Relaxed surfaces of Nd5CdTe4 (I4/m)

Miller indices refer to the conventional cell with roughly a = 10.0 Å, c = 6.4 Å. A slab's termination, or an adsorbate's site, needn't be the most stable one. Unless it was free, the lattice is the bulk crystal's, which may come from another functional.

A (310) slab (4 Cd, 20 Nd and 16 Te atoms), relaxed in r2SCAN+rVV10:
40
Lattice="6.3218 0 0 3.1609 15.8023 0 0 0 25.0986" pbc="T T F"
Te 3.161 15.778 7.535
Te 3.161 3.178 7.587
Te 3.161 9.485 7.606
Te 6.322 12.617 7.596
Cd 6.322 6.286 7.774
Nd 6.322 3.095 8.039
Nd 3.161 6.326 7.993
Nd 6.321 9.47 8.04
Nd 3.161 0.012 8.056
Nd 3.161 12.645 8.053
Nd 3.16 3.108 10.883
Nd 6.322 6.333 10.86
Nd 3.161 9.447 10.867
Nd 6.322 12.701 10.887
Nd 3.161 15.787 10.864
Cd 3.161 0.003 11.067
Te 6.321 3.16 11.1
Te 3.161 6.281 11.063
Te 6.322 9.533 11.084
Te 3.161 12.599 11.077
Te 3.161 3.201 14.035
Te 6.322 6.322 13.998
Cd 3.161 9.478 14.032
Te 6.322 12.685 14.021
Te 3.161 15.751 14.014
Nd 3.161 0.035 14.231
Nd 6.322 3.148 14.239
Nd 3.161 6.374 14.216
Nd 6.322 9.497 14.234
Nd 3.161 12.582 14.212
Nd 3.161 9.47 17.043
Nd 6.322 12.639 17.046
Nd 6.322 0.012 17.058
Nd 3.161 3.155 17.106
Nd 6.322 6.386 17.06
Cd 6.322 3.195 17.325
Te 3.161 6.304 17.512
Te 3.161 12.667 17.503
Te 6.322 15.799 17.492
Te 6.322 9.506 17.563

A (001) slab (4 Cd, 20 Nd and 16 Te atoms), relaxed in r2SCAN+rVV10:
40
Lattice="9.9943 0 0 0 9.9943 0 0 0 25.0027" pbc="T T F"
Te 3.987 1.973 7.535
Te 8.022 3.987 7.535
Te 1.973 6.007 7.535
Te 6.007 8.022 7.535
Cd 0 0 7.804
Nd 6.991 1.019 7.957
Nd 1.019 3.003 7.957
Nd 4.997 4.997 7.968
Nd 8.975 6.991 7.957
Nd 3.003 8.975 7.957
Nd 4.016 2.068 10.835
Nd 7.926 4.016 10.835
Nd 2.068 5.978 10.835
Nd 5.978 7.926 10.835
Nd 0 0 10.944
Te 6.976 0.956 11.005
Te 0.956 3.019 11.005
Cd 4.997 4.997 10.961
Te 9.038 6.976 11.005
Te 3.019 9.038 11.005
Cd 0 0 14.042
Te 4.041 1.979 13.998
Te 8.016 4.041 13.998
Te 1.979 5.953 13.998
Te 5.953 8.016 13.998
Nd 4.997 4.997 14.059
Nd 7.065 0.981 14.167
Nd 0.981 2.929 14.167
Nd 9.014 7.065 14.167
Nd 2.929 9.014 14.167
Nd 0 0 17.035
Nd 3.978 1.994 17.046
Nd 8 3.978 17.046
Nd 1.994 6.016 17.046
Nd 6.016 8 17.046
Cd 4.997 4.997 17.198
Te 6.97 1.01 17.468
Te 1.01 3.024 17.468
Te 8.984 6.97 17.468
Te 3.024 8.984 17.468

A (110) slab (2 Cd, 10 Nd and 8 Te atoms), relaxed in r2SCAN+rVV10:
20
Lattice="6.3218 0 0 3.1609 7.067 0 0 0 28.2252" pbc="T T F"
Te 6.322 1.519 7.598
Nd 3.161 1.507 8.037
Te 3.161 4.354 9.041
Nd 6.322 4.187 9.312
Nd 6.322 0.055 10.526
Cd 6.322 7.024 10.574
Nd 3.161 2.771 11.95
Te 6.322 2.823 12.068
Te 3.161 5.626 13.369
Nd 6.322 5.692 13.383
Nd 6.322 1.375 14.842
Te 3.161 1.441 14.857
Te 6.322 4.244 16.157
Nd 3.161 4.296 16.276
Cd 6.322 0.043 17.651
Nd 6.322 7.012 17.699
Nd 6.322 2.88 18.913
Te 3.161 2.713 19.184
Nd 3.161 5.56 20.188
Te 6.322 5.548 20.627

A (130) slab (4 Cd, 20 Nd and 16 Te atoms), relaxed in r2SCAN+rVV10 with the first 18 atoms held:
40
Lattice="6.3218 0 0 3.1609 15.8023 0 0 0 29.4319" pbc="T T F"
Nd 6.322 5.034 12.118
Te 3.161 5.034 12.19
Cd 3.161 9.481 12.794
Nd 6.322 9.481 12.794
Te 3.161 13.929 13.398
Nd 6.322 13.929 13.47
Nd 3.161 2.484 14.081
Te 6.322 2.557 14.081
Te 6.322 6.925 14.668
Nd 3.161 6.997 14.668
Nd 3.161 11.355 15.279
Te 6.322 11.355 15.351
Nd 0 0 15.955
Cd 3.161 0 15.955
Te 3.161 4.447 16.558
Nd 6.322 4.447 16.631
Nd 6.322 8.805 17.241
Te 3.161 8.878 17.242
Te 3.161 5.705 7.675
Nd 6.322 5.602 8.082
Cd 6.322 3.067 9.691
Nd 3.161 3.234 9.735
Te 6.322 7.743 10.179
Nd 3.161 7.488 10.359
Te 6.322 12.062 10.824
Nd 3.161 11.926 11.106
Te 3.161 0.568 11.399
Nd 6.322 0.711 11.658
Nd 6.322 13.267 17.709
Te 3.161 13.32 17.943
Nd 3.161 2.003 18.395
Te 6.322 1.761 18.549
Cd 6.322 6.347 19.094
Nd 3.161 6.319 19.193
Nd 3.161 10.66 19.639
Te 6.322 10.953 19.834
Nd 6.322 3.872 20.712
Te 3.161 3.669 21.098
Nd 6.322 8.274 21.327
Te 3.161 8.345 21.796

A (100) slab (3 Cd, 15 Nd and 12 Te atoms), relaxed in r2SCAN+rVV10 with the first 10 atoms held:
30
Lattice="6.3218 0 0 0 9.9943 0 0 0 29.5242" pbc="T T F"
Nd 0 4.005 12.826
Te 3.161 4.028 12.757
Nd 3.161 0.992 13.727
Te 0 0.969 13.796
Nd 0 7.947 14.783
Te 3.161 8.015 14.806
Cd 0 4.997 15.775
Nd 3.161 4.997 15.775
Te 3.161 1.979 16.744
Nd 0 2.048 16.767
Te 0 8.916 7.593
Nd 3.161 8.832 8.05
Te 3.161 5.825 8.622
Nd 0 6.073 8.981
Te 0 2.999 9.685
Nd 3.161 2.948 9.918
Nd 0 9.992 10.707
Cd 3.161 0.009 10.774
Nd 3.161 7.042 11.73
Te 0 7.002 11.842
Te 0 9.001 17.718
Nd 3.161 9.011 17.818
Nd 0 5.961 18.82
Te 3.161 5.974 18.769
Nd 3.161 2.968 19.626
Te 0 3.005 19.95
Nd 0 9.944 20.623
Cd 3.161 0.065 20.729
Nd 3.161 7.152 21.555
Te 0 7.028 21.899

A (150) slab (6 Cd, 30 Nd and 24 Te atoms), relaxed in r2SCAN+rVV10 with the first 30 atoms held:
60
Lattice="6.3218 0 0 3.1609 25.4805 0 0 0 29.6406" pbc="T T F"
Nd 6.322 5.471 12.009
Te 3.161 5.462 12.08
Te 3.161 23.939 12.422
Nd 6.322 23.929 12.494
Te 6.322 16.831 12.813
Nd 3.161 16.903 12.822
Cd 3.161 9.8 13.231
Nd 6.322 9.8 13.231
Nd 3.161 2.698 13.64
Te 6.322 2.769 13.649
Te 6.322 21.142 14.04
Nd 3.161 21.152 13.969
Te 3.161 14.138 14.382
Nd 6.322 14.129 14.454
Te 6.322 7.031 14.773
Nd 3.161 7.102 14.782
Nd 0 0 15.191
Cd 3.161 0 15.191
Te 3.161 18.45 15.609
Nd 6.322 18.378 15.6
Nd 3.161 11.351 15.929
Te 6.322 11.342 16.001
Te 3.161 4.338 16.342
Nd 6.322 4.329 16.414
Te 3.161 22.711 16.733
Nd 6.322 22.783 16.742
Nd 3.161 15.68 17.151
Cd 6.322 15.68 17.151
Te 3.161 8.649 17.569
Nd 6.322 8.578 17.56
Te 3.161 6.684 7.685
Nd 6.322 6.534 8.075
Cd 6.322 3.818 9.357
Nd 3.161 3.977 9.422
Te 6.322 22.292 9.625
Nd 3.161 22.227 9.932
Te 6.322 8.401 10.42
Nd 3.161 8.122 10.566
Te 3.161 1.119 10.734
Nd 6.322 1.232 11.012
Cd 3.161 19.552 11.304
Nd 6.322 19.644 11.383
Te 6.322 12.61 11.59
Nd 3.161 12.443 11.86
Nd 3.161 1.683 17.864
Te 6.322 1.42 17.989
Nd 3.161 19.898 18.215
Te 6.322 20.183 18.48
Nd 6.322 12.969 18.566
Te 3.161 12.984 18.823
Cd 6.322 5.91 19.094
Nd 3.161 5.869 19.188
Nd 6.322 17.335 19.601
Te 3.161 17.328 20.056
Nd 3.161 10.134 20.162
Nd 6.322 3.252 20.392
Te 6.322 10.396 20.396
Te 3.161 3.006 20.755
Nd 6.322 7.55 21.543
Te 3.161 7.569 22.015
